Relaxed structures from a DFT study of In on Si's site at the perfect 60° dislocation in Si (Fd-3m)

They can include metastable forms and reference structures, such as a clean host or a free molecule. Learned potentials proposed many of the starting structures, and made any amorphous part.

The defect in the dipole's cell (InSi575, charge +1), relaxed in r2SCAN:
576
Lattice="18.2425 -18.9558 -1.0481 21.6862 18.9558 0.6063 0 0 15.3992" pbc="T T T"
Si 23.818 -0.402 -0.183
Si 25.959 0.443 -0.188
Si 17.623 -2.761 -0.067
Si 19.819 -16.203 0.007
Si 22.102 -15.407 0.02
Si 20.052 -6.72 0.047
Si 22.264 -5.924 0.047
Si 15.471 -3.597 0.001
Si 22.105 -3.556 -0.037
Si 24.315 -2.739 -0.018
Si 15.488 -15.422 0.059
Si 15.639 -13.075 0.132
Si 22.268 -13.041 0.07
Si 24.539 -12.282 0.11
Si 17.844 -12.248 0.085
Si 17.892 -9.888 0.104
Si 24.585 -9.893 0.107
Si 20.103 -9.085 0.079
Si 13.498 -6.834 0.142
Si 26.847 -6.685 0.121
Si 15.641 -5.95 0.081
Si 11.298 -3.174 0.138
In 29.153 -3.249 0.116
Si 13.538 -9.152 0.171
Si 26.833 -9.096 0.167
Si 29.106 -5.88 0.188
Si 11.337 -9.884 0.341
Si 10.893 -0.927 0.327
Si 31.705 -2.578 0.371
Si 32.301 -0.291 0.448
Si 9.128 -6.138 0.478
Si 38.798 -0.424 0.51
Si 34.546 0.427 0.514
Si 6.913 -6.783 0.604
Si 9.145 -3.854 0.59
Si 34.961 2.751 0.725
Si 4.997 -2.742 0.755
Si 30.786 3.837 0.888
Si 33.019 6.767 0.875
Si 5.438 -0.407 0.967
Si 7.71 0.314 1.036
Si 1.145 0.41 0.971
Si 30.804 6.121 1.002
Si 8.4 2.622 1.132
Si 28.595 9.868 1.138
Si 29.04 0.886 1.155
Si 28.637 3.138 1.341
Si 10.842 3.291 1.341
Si 10.84 5.743 1.296
Si 26.437 6.816 1.338
Si 13.086 9.053 1.315
Si 26.396 9.135 1.309
Si 24.303 13.07 1.347
Si 17.673 5.912 1.435
Si 24.289 5.941 1.401
Si 13.095 6.63 1.36
Si 19.885 6.709 1.434
Si 19.833 9.074 1.402
Si 15.341 9.86 1.375
Si 22.044 9.881 1.377
Si 22.096 12.241 1.395
Si 15.389 12.255 1.372
Si 17.664 13.02 1.412
Si 24.465 15.422 1.42
Si 15.621 2.724 1.496
Si 22.306 2.747 1.548
Si 17.831 3.545 1.517
Si 24.457 3.59 1.482
Si 17.842 15.39 1.462
Si 20.124 16.187 1.473
Si 13.975 -0.454 1.671
Si 20.535 -0.412 1.726
Si 16.115 0.388 1.661
Si 22.714 0.404 1.734
Si 27.153 -0.275 1.792
Si 18.754 -15.401 1.943
Si 18.75 -3.567 1.875
Si 14.374 -2.804 1.919
Si 20.936 -2.761 1.865
Si 16.519 -16.238 1.967
Si 18.928 -13.039 2.002
Si 21.166 -12.239 1.995
Si 21.22 -9.87 2.005
Si 16.795 -9.098 2.033
Si 23.457 -9.081 2.02
Si 16.737 -6.744 2.008
Si 23.426 -6.698 1.983
Si 18.923 -5.929 1.963
Si 25.662 -5.882 2.016
Si 12.361 -3.906 2.044
Si 25.517 -3.491 1.967
Si 14.572 -12.263 2.064
Si 14.61 -9.926 2.093
Si 27.974 -9.928 2.111
Si 30.232 -6.664 2.139
Si 12.435 -6.188 2.118
Si 27.701 -2.562 2.1
Si 32.517 -5.882 2.243
Si 10.235 -9.162 2.302
Si 32.699 -3.49 2.299
Si 31.178 0.702 2.256
Si 10.229 -6.863 2.365
Si 35.023 -2.768 2.367
Si 35.514 -0.43 2.441
Si 5.865 -5.961 2.55
Si 8.129 -2.946 2.547
Si 37.777 0.379 2.456
Si 5.943 -3.635 2.651
Si 33.948 3.614 2.663
Si 10.847 -0.893 2.772
Si 31.744 2.929 2.757
Si 34.052 5.943 2.774
Si 2.193 -0.396 2.898
Si 4.479 0.406 2.934
Si 8.57 -0.664 2.957
Si 4.953 2.743 2.994
Si 29.713 6.828 2.974
Si 29.695 9.13 3.036
Si 7.298 3.465 3.059
Si 7.419 5.854 3.093
Si 27.548 6.043 3.245
Si 9.708 6.596 3.199
Si 11.973 9.876 3.239
Si 25.307 9.936 3.226
Si 12.147 2.625 3.321
Si 14.284 5.873 3.307
Si 16.518 6.69 3.347
Si 23.186 6.732 3.323
Si 16.479 9.071 3.31
Si 23.132 9.087 3.297
Si 18.717 9.859 3.327
Si 18.773 12.229 3.336
Si 25.345 12.262 3.26
Si 21.013 13.031 3.33
Si 25.541 2.818 3.438
Si 14.396 3.492 3.384
Si 27.644 3.718 3.369
Si 21.002 5.917 3.367
Si 21.198 15.392 3.39
Si 23.44 16.222 3.371
Si 12.691 0.308 3.5
Si 18.99 2.747 3.465
Si 21.176 3.558 3.452
Si 17.218 -0.423 3.628
Si 19.384 0.4 3.623
Si 23.916 -0.39 3.685
Si 26.071 0.52 3.699
Si 15.482 -3.601 3.846
Si 22.084 -3.553 3.823
Si 11.22 -2.993 3.85
Si 17.631 -2.766 3.79
Si 24.293 -2.745 3.844
Si 19.821 -16.196 3.86
Si 15.458 -15.435 3.896
Si 22.102 -15.394 3.87
Si 22.272 -13.028 3.919
Si 17.837 -12.254 3.933
Si 20.1 -9.087 3.927
Si 20.05 -6.721 3.893
Si 15.64 -5.956 3.937
Si 22.263 -5.922 3.893
Si 15.626 -13.08 3.971
Si 24.545 -12.266 3.957
Si 17.887 -9.892 3.953
Si 24.593 -9.873 3.954
Si 13.542 -9.184 4.05
Si 26.85 -9.076 4.014
Si 13.511 -6.873 4.046
Si 26.839 -6.65 3.966
Si 29.089 -5.761 4.02
Si 29.053 -3.303 3.996
Si 11.335 -9.906 4.197
Si 31.503 -2.646 4.179
Si 32.061 -0.311 4.203
Si 9.138 -6.093 4.315
Si 34.404 0.405 4.323
Si 6.924 -6.755 4.445
Si 9.138 -3.796 4.414
Si 38.814 -0.428 4.369
Si 5.021 -2.744 4.621
Si 34.916 2.73 4.558
Si 33.01 6.742 4.733
Si 1.138 0.418 4.818
Si 30.797 3.782 4.761
Si 5.538 -0.419 4.857
Si 30.796 6.078 4.864
Si 7.881 0.293 4.974
Si 8.433 2.627 4.993
Si 28.599 9.893 4.982
Si 26.423 6.858 5.133
Si 26.393 9.168 5.129
Si 10.857 3.297 5.201
Si 10.847 5.745 5.151
Si 24.287 5.955 5.25
Si 13.101 6.623 5.218
Si 13.093 9.04 5.175
Si 15.344 9.857 5.228
Si 22.044 9.882 5.228
Si 22.097 12.243 5.248
Si 15.391 12.252 5.222
Si 24.309 13.066 5.209
Si 15.609 2.724 5.343
Si 28.714 2.976 5.326
Si 24.441 3.605 5.345
Si 17.669 5.908 5.287
Si 19.883 6.707 5.287
Si 19.833 9.074 5.254
Si 17.667 13.014 5.265
Si 17.865 15.381 5.326
Si 24.48 15.421 5.284
Si 20.137 16.184 5.331
Si 22.296 2.753 5.393
Si 17.825 3.54 5.368
Si 13.84 -0.5 5.494
Si 16.008 0.376 5.496
Si 20.543 -0.412 5.559
Si 22.709 0.409 5.551
Si 18.745 -3.572 5.733
Si 20.926 -2.762 5.722
Si 27.237 -0.322 5.678
Si 16.501 -16.235 5.809
Si 18.744 -15.404 5.791
Si 21.163 -12.242 5.846
Si 23.416 -6.703 5.833
Si 18.929 -5.932 5.814
Si 12.286 -3.738 5.806
Si 25.535 -3.507 5.792
Si 14.373 -2.808 5.756
Si 18.923 -13.042 5.851
Si 14.588 -12.278 5.919
Si 21.217 -9.872 5.855
Si 16.799 -9.098 5.884
Si 23.456 -9.084 5.871
Si 16.744 -6.742 5.859
Si 12.387 -6.062 5.933
Si 25.652 -5.89 5.872
Si 27.79 -2.643 5.874
Si 14.626 -9.951 5.954
Si 27.975 -9.916 5.959
Si 30.223 -6.611 5.978
Si 10.238 -9.144 6.142
Si 32.515 -5.871 6.087
Si 32.635 -3.479 6.119
Si 10.22 -6.842 6.204
Si 34.987 -2.759 6.187
Si 35.461 -0.421 6.247
Si 31.366 0.646 6.219
Si 37.748 0.382 6.284
Si 5.884 -5.956 6.405
Si 8.192 -2.946 6.42
Si 29.086 0.875 6.406
Si 5.99 -3.627 6.514
Si 33.989 3.62 6.527
Si 31.802 2.929 6.631
Si 34.067 5.946 6.629
Si 2.176 -0.391 6.73
Si 4.442 0.419 6.745
Si 4.953 2.751 6.836
Si 29.704 6.848 6.814
Si 8.772 -0.722 6.914
Si 7.299 3.483 6.899
Si 7.419 5.869 6.937
Si 29.698 9.148 6.876
Si 9.709 6.607 7.046
Si 27.574 3.889 7.134
Si 27.499 6.171 7.061
Si 23.137 9.094 7.148
Si 11.964 9.906 7.069
Si 25.325 9.912 7.086
Si 25.364 12.249 7.115
Si 12.151 2.594 7.181
Si 14.394 3.479 7.241
Si 14.283 5.861 7.163
Si 21.009 5.916 7.217
Si 16.515 6.685 7.199
Si 23.191 6.743 7.174
Si 16.478 9.066 7.162
Si 18.716 9.856 7.178
Si 18.77 12.224 7.188
Si 21.009 13.027 7.181
Si 21.197 15.388 7.245
Si 23.431 16.226 7.217
Si 18.99 2.748 7.314
Si 25.556 2.793 7.262
Si 21.177 3.555 7.305
Si 17.214 -0.419 7.443
Si 12.754 0.282 7.424
Si 23.817 -0.404 7.516
Si 19.391 0.4 7.453
Si 25.958 0.441 7.508
Si 17.613 -2.762 7.633
Si 19.82 -16.2 7.707
Si 22.105 -15.402 7.72
Si 20.047 -6.723 7.746
Si 22.26 -5.927 7.746
Si 15.463 -3.598 7.701
Si 22.098 -3.56 7.662
Si 24.31 -2.742 7.681
Si 15.471 -15.436 7.759
Si 15.631 -13.084 7.832
Si 22.273 -13.033 7.77
Si 17.838 -12.253 7.785
Si 24.547 -12.269 7.81
Si 17.888 -9.892 7.804
Si 24.594 -9.874 7.806
Si 20.1 -9.088 7.779
Si 13.497 -6.834 7.841
Si 26.842 -6.647 7.82
Si 15.64 -5.951 7.781
Si 29.089 -3.304 7.837
Si 11.299 -3.175 7.838
Si 13.537 -9.152 7.87
Si 26.851 -9.073 7.866
Si 29.097 -5.759 7.885
Si 11.337 -9.883 8.041
Si 10.894 -0.927 8.027
Si 31.537 -2.64 8.052
Si 32.224 -0.33 8.144
Si 9.129 -6.138 8.177
Si 38.796 -0.424 8.21
Si 34.499 0.392 8.214
Si 6.914 -6.782 8.303
Si 9.146 -3.854 8.29
Si 34.938 2.728 8.424
Si 5.003 -2.742 8.454
Si 30.788 3.839 8.588
Si 33.019 6.768 8.575
Si 5.441 -0.407 8.666
Si 7.713 0.315 8.735
Si 1.145 0.412 8.671
Si 30.804 6.123 8.701
Si 8.401 2.624 8.832
Si 28.596 9.869 8.838
Si 29.04 0.908 8.853
Si 28.635 3.156 9.042
Si 10.842 3.292 9.041
Si 10.841 5.745 8.995
Si 26.437 6.818 9.038
Si 13.084 9.061 9.014
Si 26.396 9.136 9.009
Si 24.305 13.069 9.047
Si 17.674 5.912 9.135
Si 24.288 5.946 9.096
Si 13.094 6.634 9.06
Si 19.886 6.708 9.135
Si 19.835 9.073 9.102
Si 15.341 9.863 9.075
Si 22.045 9.881 9.078
Si 22.098 12.241 9.096
Si 15.385 12.259 9.072
Si 17.661 13.02 9.112
Si 24.474 15.421 9.12
Si 15.622 2.719 9.196
Si 22.305 2.747 9.244
Si 17.83 3.545 9.218
Si 24.454 3.597 9.172
Si 17.832 15.39 9.162
Si 20.12 16.188 9.173
Si 13.974 -0.455 9.372
Si 20.53 -0.412 9.422
Si 16.115 0.385 9.361
Si 22.709 0.404 9.431
Si 27.175 -0.296 9.456
Si 18.751 -15.401 9.641
Si 18.741 -3.57 9.57
Si 25.537 -3.497 9.639
Si 14.371 -2.804 9.62
Si 20.924 -2.762 9.557
Si 16.514 -16.239 9.666
Si 18.927 -13.04 9.7
Si 21.166 -12.239 9.694
Si 21.22 -9.87 9.704
Si 16.793 -9.1 9.733
Si 23.458 -9.08 9.721
Si 16.736 -6.745 9.707
Si 23.42 -6.699 9.683
Si 18.921 -5.93 9.663
Si 25.655 -5.883 9.722
Si 12.359 -3.907 9.745
Si 27.786 -2.613 9.683
Si 14.57 -12.265 9.763
Si 14.609 -9.927 9.793
Si 27.974 -9.921 9.811
Si 30.223 -6.618 9.843
Si 12.435 -6.188 9.818
Si 32.515 -5.881 9.948
Si 10.234 -9.162 10.002
Si 32.634 -3.493 9.992
Si 34.988 -2.765 10.048
Si 31.164 0.704 9.968
Si 10.229 -6.863 10.065
Si 35.498 -0.432 10.138
Si 5.867 -5.961 10.25
Si 8.13 -2.947 10.247
Si 37.767 0.378 10.151
Si 5.946 -3.636 10.351
Si 33.946 3.612 10.364
Si 10.848 -0.894 10.473
Si 31.742 2.93 10.458
Si 34.05 5.941 10.473
Si 2.196 -0.395 10.595
Si 4.481 0.408 10.633
Si 8.571 -0.665 10.657
Si 4.955 2.745 10.693
Si 29.713 6.829 10.674
Si 29.695 9.13 10.736
Si 7.3 3.468 10.758
Si 7.42 5.859 10.792
Si 27.548 6.045 10.946
Si 9.709 6.6 10.897
Si 11.963 9.901 10.922
Si 25.308 9.935 10.927
Si 12.148 2.624 11.021
Si 14.287 5.867 11.001
Si 16.519 6.69 11.046
Si 23.188 6.73 11.023
Si 16.479 9.072 11.009
Si 23.134 9.085 10.997
Si 18.719 9.858 11.025
Si 18.773 12.227 11.034
Si 25.347 12.262 10.96
Si 21.014 13.03 11.028
Si 25.545 2.815 11.112
Si 14.398 3.488 11.082
Si 27.647 3.72 11.075
Si 21.003 5.916 11.067
Si 21.205 15.391 11.083
Si 23.445 16.222 11.066
Si 12.691 0.308 11.2
Si 18.991 2.747 11.164
Si 21.177 3.556 11.151
Si 17.219 -0.424 11.328
Si 19.384 0.399 11.322
Si 23.914 -0.389 11.375
Si 26.071 0.519 11.368
Si 15.482 -3.601 11.546
Si 22.084 -3.554 11.498
Si 17.632 -2.767 11.49
Si 24.291 -2.744 11.521
Si 19.822 -16.196 11.556
Si 15.457 -15.435 11.596
Si 22.102 -15.394 11.567
Si 22.272 -13.028 11.618
Si 17.836 -12.255 11.632
Si 20.1 -9.088 11.627
Si 20.05 -6.721 11.593
Si 15.64 -5.957 11.637
Si 22.263 -5.923 11.594
Si 11.22 -2.994 11.552
Si 15.626 -13.08 11.67
Si 24.545 -12.266 11.657
Si 17.887 -9.893 11.652
Si 24.593 -9.873 11.655
Si 13.541 -9.184 11.749
Si 26.849 -9.076 11.716
Si 13.511 -6.874 11.746
Si 26.838 -6.65 11.671
Si 29.087 -5.761 11.742
Si 29.049 -3.303 11.658
Si 11.334 -9.907 11.896
Si 31.499 -2.646 11.904
Si 32.057 -0.311 11.912
Si 9.138 -6.093 12.015
Si 34.401 0.404 12.027
Si 6.924 -6.756 12.146
Si 9.137 -3.796 12.116
Si 38.815 -0.428 12.061
Si 5.021 -2.744 12.32
Si 34.915 2.73 12.258
Si 33.009 6.741 12.433
Si 1.138 0.418 12.512
Si 30.793 3.78 12.463
Si 5.538 -0.42 12.556
Si 30.794 6.076 12.563
Si 7.88 0.293 12.673
Si 8.433 2.627 12.692
Si 28.599 9.892 12.682
Si 10.847 5.745 12.849
Si 26.424 6.856 12.835
Si 26.393 9.167 12.831
Si 10.857 3.297 12.899
Si 24.292 5.945 12.946
Si 13.102 6.621 12.904
Si 13.094 9.037 12.855
Si 15.343 9.858 12.925
Si 22.045 9.88 12.928
Si 22.098 12.242 12.947
Si 15.389 12.254 12.929
Si 24.309 13.066 12.908
Si 15.61 2.723 13.042
Si 28.714 2.962 13.03
Si 24.45 3.591 13.036
Si 17.67 5.908 12.986
Si 19.884 6.706 12.987
Si 19.833 9.073 12.953
Si 17.667 13.014 12.96
Si 17.865 15.38 13
Si 24.481 15.421 12.982
Si 20.138 16.184 13.013
Si 22.3 2.752 13.09
Si 17.827 3.539 13.068
Si 13.842 -0.501 13.195
Si 16.011 0.375 13.196
Si 22.713 0.409 13.25
Si 20.547 -0.413 13.256
Si 27.206 -0.291 13.339
Si 18.755 -3.571 13.429
Si 20.94 -2.762 13.415
Si 16.506 -16.234 13.506
Si 18.747 -15.404 13.489
Si 18.924 -13.042 13.55
Si 21.164 -12.242 13.545
Si 23.422 -6.703 13.534
Si 18.931 -5.93 13.514
Si 12.288 -3.739 13.507
Si 25.503 -3.501 13.46
Si 14.376 -2.809 13.457
Si 27.693 -2.583 13.45
Si 14.589 -12.277 13.619
Si 21.217 -9.872 13.554
Si 16.8 -9.097 13.584
Si 23.455 -9.086 13.572
Si 16.746 -6.741 13.558
Si 12.387 -6.063 13.633
Si 25.657 -5.889 13.579
Si 14.627 -9.95 13.653
Si 27.975 -9.922 13.66
Si 30.232 -6.659 13.682
Si 10.238 -9.145 13.842
Si 32.514 -5.868 13.794
Si 32.69 -3.471 13.824
Si 10.22 -6.843 13.904
Si 35.021 -2.763 13.868
Si 35.477 -0.42 13.944
Si 31.369 0.643 13.931
Si 37.757 0.383 13.979
Si 5.883 -5.956 14.105
Si 8.19 -2.946 14.121
Si 29.083 0.852 14.108
Si 5.987 -3.627 14.214
Si 33.989 3.621 14.227
Si 31.802 2.928 14.331
Si 34.068 5.947 14.328
Si 2.173 -0.392 14.427
Si 4.44 0.418 14.443
Si 4.951 2.749 14.534
Si 29.704 6.847 14.514
Si 8.771 -0.721 14.614
Si 7.298 3.48 14.598
Si 7.417 5.865 14.637
Si 29.698 9.146 14.576
Si 9.707 6.603 14.744
Si 27.576 3.882 14.836
Si 27.5 6.165 14.762
Si 23.138 9.088 14.847
Si 11.975 9.88 14.751
Si 25.324 9.912 14.786
Si 25.363 12.249 14.815
Si 12.151 2.594 14.88
Si 14.394 3.481 14.938
Si 14.282 5.865 14.858
Si 21.01 5.915 14.917
Si 16.515 6.685 14.897
Si 23.195 6.734 14.873
Si 16.476 9.066 14.86
Si 18.715 9.856 14.876
Si 18.77 12.226 14.886
Si 21.008 13.027 14.879
Si 21.191 15.389 14.937
Si 23.426 16.226 14.912
Si 18.994 2.746 15.014
Si 25.555 2.79 14.965
Si 21.181 3.554 15.004
Si 17.218 -0.419 15.143
Si 12.754 0.282 15.123
Si 19.397 0.398 15.153
